Relaxed crystal structures

BaCo2RuO5 (P1), relaxed in r2SCAN+U:
{"group": "P1", "cell": {"a": 6.014, "b": 6.028, "c": 8.168, "alpha": 90.55, "beta": 110.63, "gamma": 119.57}, "sites": [["Ba", "1a", 0, 0, 0], ["Ba", "1a", 0.1342, 0.563, 0.6939], ["Co", "1a", 0.4146, 0.7061, 0.1231], ["Co", "1a", 0.4785, 0.4727, 0.4646], ["Co", "1a", 0.4807, 0.9885, 0.4688], ["Co", "1a", 0.9977, 0.9911, 0.4614], ["Ru", "1a", 0.5718, 0.2881, 0.8609], ["Ru", "1a", 0.8176, 0.3981, 0.2151], ["O", "1a", 0.0002, 0.5064, 0.0353], ["O", "1a", 0.0777, 0.279, 0.3442], ["O", "1a", 0.086, 0.7501, 0.3848], ["O", "1a", 0.1696, 0.0888, 0.7232], ["O", "1a", 0.5299, 0.034, 0.0362], ["O", "1a", 0.5356, 0.4935, 0.0437], ["O", "1a", 0.599, 0.7892, 0.3785], ["O", "1a", 0.6306, 0.5557, 0.7245], ["O", "1a", 0.6438, 0.0878, 0.7272], ["O", "1a", 0.6454, 0.3073, 0.3884]]}

BaCo2RuO5 (P63mc), relaxed in r2SCAN+U:
{"group": "P6_3mc", "cell": {"a": 6.035, "c": 14.888}, "sites": [["Ba", "2b", "2/3", "1/3", 0], ["Ba", "2a", 0, 0, 0.1568], ["Ru", "2b", "1/3", "2/3", 0.0857], ["Ru", "2b", "1/3", "2/3", 0.2639], ["Co", "2b", "2/3", "1/3", 0.2141], ["Co", "6c", 0.8368, 0.1632, 0.3893], ["O", "6c", 0.1761, 0.8239, 0.0185], ["O", "6c", 0.4869, 0.5131, 0.1747], ["O", "6c", 0.1798, 0.8202, 0.344], ["O", "2b", "2/3", "1/3", 0.3402]]}

BaCo2RuO5 (Cm), relaxed in r2SCAN+U:
{"group": "Cm", "cell": {"a": 10.411, "b": 6.03, "c": 14.954, "beta": 90.64}, "sites": [["Ba", "2a", 0, 0, 0], ["Ba", "2a", 0.0029, 0, 0.7135], ["Ba", "2a", 0.3401, 0, 0.8354], ["Ba", "2a", 0.6545, 0, 0.3676], ["Co", "2a", 0.1404, 0, 0.2327], ["Co", "2a", 0.3241, 0, 0.4063], ["Co", "2a", 0.328, 0, 0.065], ["Co", "2a", 0.5075, 0, 0.5741], ["Co", "4b", 0.2475, 0.2592, 0.577], ["Co", "4b", 0.4023, 0.2624, 0.237], ["Ru", "2a", 0.651, 0, 0.1129], ["Ru", "2a", 0.6675, 0, 0.9418], ["Ru", "2a", 0.6714, 0, 0.7737], ["Ru", "2a", 0.9965, 0, 0.4461], ["O", "2a", 0.1455, 0, 0.3642], ["O", "2a", 0.3146, 0, 0.1947], ["O", "2a", 0.3345, 0, 0.5356], ["O", "2a", 0.5047, 0, 0.0217], ["O", "2a", 0.5137, 0, 0.7026], ["O", "2a", 0.7853, 0, 0.205], ["O", "2a", 0.8246, 0, 0.8602], ["O", "2a", 0.8518, 0, 0.5268], ["O", "4b", 0.0635, 0.2582, 0.1792], ["O", "4b", 0.0831, 0.2405, 0.5181], ["O", "4b", 0.0926, 0.2704, 0.8566], ["O", "4b", 0.2414, 0.2754, 0.0314], ["O", "4b", 0.2496, 0.2644, 0.7048], ["O", "4b", 0.4134, 0.2638, 0.3669]]}

BaCo2RuO5 (Cm), relaxed in r2SCAN+U:
{"group": "Cm", "cell": {"a": 10.377, "b": 6.014, "c": 22.502, "beta": 98.6}, "sites": [["Ba", "2a", 0, 0, 0], ["Ba", "2a", 0.059, 0, 0.1848], ["Ba", "2a", 0.2025, 0, 0.6481], ["Ba", "2a", 0.3632, 0, 0.0949], ["Ba", "2a", 0.4622, 0, 0.4163], ["Ba", "2a", 0.626, 0, 0.8812], ["Co", "2a", 0.0047, 0, 0.507], ["Co", "2a", 0.5839, 0, 0.2767], ["Co", "2a", 0.7238, 0, 0.7366], ["Co", "2a", 0.7913, 0, 0.3932], ["Co", "2a", 0.8575, 0, 0.6175], ["Co", "2a", 0.9473, 0, 0.8522], ["Co", "4b", 0.239, 0.2359, 0.5053], ["Co", "4b", 0.34, 0.2434, 0.2765], ["Co", "4b", 0.4816, 0.2412, 0.7329], ["Ru", "2a", 0.1137, 0, 0.3644], ["Ru", "2a", 0.2601, 0, 0.8174], ["Ru", "2a", 0.3146, 0, 0.9367], ["Ru", "2a", 0.5224, 0, 0.5933], ["Ru", "2a", 0.6784, 0, 0.0309], ["Ru", "2a", 0.7117, 0, 0.1465], ["O", "2a", 0.1369, 0, 0.8796], ["O", "2a", 0.2554, 0, 0.3126], ["O", "2a", 0.3599, 0, 0.5337], ["O", "2a", 0.3775, 0, 0.7569], ["O", "2a", 0.499, 0, 0.9803], ["O", "2a", 0.5641, 0, 0.1905], ["O", "2a", 0.6938, 0, 0.649], ["O", "2a", 0.762, 0, 0.3072], ["O", "2a", 0.8368, 0, 0.5297], ["O", "2a", 0.848, 0, 0.089], ["O", "2a", 0.9058, 0, 0.765], ["O", "2a", 0.9769, 0, 0.4196], ["O", "4b", 0.0183, 0.2393, 0.3146], ["O", "4b", 0.0913, 0.2582, 0.5459], ["O", "4b", 0.1168, 0.2724, 0.0872], ["O", "4b", 0.1568, 0.2395, 0.7709], ["O", "4b", 0.2068, 0.2343, 0.418], ["O", "4b", 0.251, 0.2505, 0.9842], ["O", "4b", 0.3029, 0.2608, 0.1913], ["O", "4b", 0.3661, 0.2253, 0.8753], ["O", "4b", 0.4568, 0.2359, 0.6451]]}

BaCo2RuO5 (R-3m), relaxed in r2SCAN+U:
{"group": "R-3m", "cell": {"a": 5.997, "c": 45.081}, "sites": [["Ba", "6c", "1/3", "2/3", 0.0328], ["Ba", "6c", 0, 0, 0.1466], ["Ru", "3a", 0, 0, 0], ["Ru", "6c", 0, 0, 0.0578], ["Ru", "3b", 0, 0, 0.5], ["Co", "6c", "2/3", "1/3", 0.0421], ["Co", "18h", 0.4962, 0.5038, 0.1009], ["O", "18h", 0.846, 0.154, 0.0289], ["O", "18h", 0.1602, 0.8398, 0.0815], ["O", "6c", "2/3", "1/3", 0.0841], ["O", "18h", 0.4907, 0.5093, 0.1425]]}

BaCo2RuO5 (P1), relaxed in r2SCAN+U:
{"group": "P1", "cell": {"a": 6.001, "b": 6.018, "c": 15.273, "alpha": 90.69, "beta": 100.49, "gamma": 119.54}, "sites": [["Ba", "1a", 0, 0, 0], ["Ba", "1a", 0.0758, 0.5467, 0.6301], ["Ba", "1a", 0.1915, 0.0915, 0.2907], ["Ba", "1a", 0.7813, 0.3814, 0.1634], ["Co", "1a", 0.1528, 0.0982, 0.7641], ["Co", "1a", 0.2667, 0.6341, 0.4218], ["Co", "1a", 0.6206, 0.3219, 0.9389], ["Co", "1a", 0.658, 0.6076, 0.7627], ["Co", "1a", 0.6596, 0.1048, 0.7579], ["Co", "1a", 0.7186, 0.8626, 0.595], ["Co", "1a", 0.7719, 0.149, 0.4218], ["Co", "1a", 0.7785, 0.6401, 0.4209], ["Ru", "1a", 0.238, 0.646, 0.8815], ["Ru", "1a", 0.3532, 0.1819, 0.5501], ["Ru", "1a", 0.3684, 0.6873, 0.0552], ["Ru", "1a", 0.4861, 0.7357, 0.2248], ["O", "1a", 0.0011, 0.4908, 0.9709], ["O", "1a", 0.0179, 0.7929, 0.8249], ["O", "1a", 0.0293, 0.327, 0.7935], ["O", "1a", 0.099, 0.0356, 0.6329], ["O", "1a", 0.1437, 0.3145, 0.4772], ["O", "1a", 0.1514, 0.8441, 0.4707], ["O", "1a", 0.2194, 0.5736, 0.2946], ["O", "1a", 0.2577, 0.8464, 0.1425], ["O", "1a", 0.289, 0.4053, 0.1371], ["O", "1a", 0.4582, 0.9727, 0.9725], ["O", "1a", 0.4636, 0.7684, 0.7944], ["O", "1a", 0.4695, 0.5297, 0.9649], ["O", "1a", 0.5201, 0.2845, 0.8113], ["O", "1a", 0.5637, 0.5239, 0.6329], ["O", "1a", 0.5722, 0.0656, 0.627], ["O", "1a", 0.6065, 0.3133, 0.4677], ["O", "1a", 0.6385, 0.8218, 0.4667], ["O", "1a", 0.6715, 0.0721, 0.2937], ["O", "1a", 0.7131, 0.6216, 0.2915], ["O", "1a", 0.7317, 0.876, 0.1376]]}

BaCo2RuO5 (P1), relaxed in r2SCAN+U:
{"group": "P1", "cell": {"a": 6.004, "b": 6.013, "c": 14.886, "alpha": 89.1, "beta": 89.2, "gamma": 60.61}, "sites": [["Ba", "1a", 0, 0, 0], ["Ba", "1a", 0.0006, 0.9981, 0.7159], ["Ba", "1a", 0.3322, 0.3305, 0.8386], ["Ba", "1a", 0.6687, 0.676, 0.3691], ["Co", "1a", 0.1662, 0.1814, 0.239], ["Co", "1a", 0.1673, 0.7016, 0.2361], ["Co", "1a", 0.3349, 0.3411, 0.0695], ["Co", "1a", 0.3376, 0.3364, 0.4072], ["Co", "1a", 0.5068, 0.5062, 0.5783], ["Co", "1a", 0.5066, 0.9876, 0.5785], ["Co", "1a", 0.7018, 0.1746, 0.2359], ["Co", "1a", 0.9882, 0.5033, 0.5786], ["Ru", "1a", 0.003, 0.0011, 0.4481], ["Ru", "1a", 0.6661, 0.666, 0.7768], ["Ru", "1a", 0.6656, 0.6705, 0.9452], ["Ru", "1a", 0.6755, 0.6904, 0.1153], ["O", "1a", 0.1528, 0.6912, 0.3675], ["O", "1a", 0.1573, 0.1571, 0.3707], ["O", "1a", 0.3223, 0.8423, 0.5218], ["O", "1a", 0.3358, 0.3352, 0.5373], ["O", "1a", 0.3507, 0.3501, 0.1987], ["O", "1a", 0.3587, 0.8214, 0.8616], ["O", "1a", 0.3906, 0.8401, 0.2017], ["O", "1a", 0.5032, 0.5135, 0.7071], ["O", "1a", 0.5033, 0.9899, 0.0259], ["O", "1a", 0.5113, 0.5287, 0.036], ["O", "1a", 0.5126, 0.9805, 0.7065], ["O", "1a", 0.6911, 0.1505, 0.3674], ["O", "1a", 0.8137, 0.3612, 0.8633], ["O", "1a", 0.8251, 0.4099, 0.2075], ["O", "1a", 0.8263, 0.8177, 0.8589], ["O", "1a", 0.8433, 0.3181, 0.5223], ["O", "1a", 0.851, 0.8476, 0.5262], ["O", "1a", 0.8558, 0.8622, 0.1699], ["O", "1a", 0.9783, 0.5085, 0.0297], ["O", "1a", 0.9804, 0.5022, 0.7067]]}

BaCo4RuO7 (Cc), relaxed in r2SCAN+U:
{"group": "Cc", "cell": {"a": 6.092, "b": 10.695, "c": 9.909, "beta": 91.08}, "sites": [["Ba", "4a", 0, 0.1658, 0], ["Co", "4a", 0.0003, 0.3246, 0.3167], ["Co", "4a", 0.2312, 0.0861, 0.3172], ["Co", "4a", 0.259, 0.4136, 0.8171], ["Co", "4a", 0.4997, 0.0013, 0.5698], ["Ru", "4a", 0.4968, 0.3304, 0.1291], ["O", "4a", 0.0145, 0.3262, 0.5125], ["O", "4a", 0.2165, 0.2426, 0.7532], ["O", "4a", 0.2328, 0.0879, 0.5143], ["O", "4a", 0.2489, 0.249, 0.2346], ["O", "4a", 0.2668, 0.4077, 0.0148], ["O", "4a", 0.4897, 0.4819, 0.255], ["O", "4a", 0.4928, 0.0004, 0.7681]]}
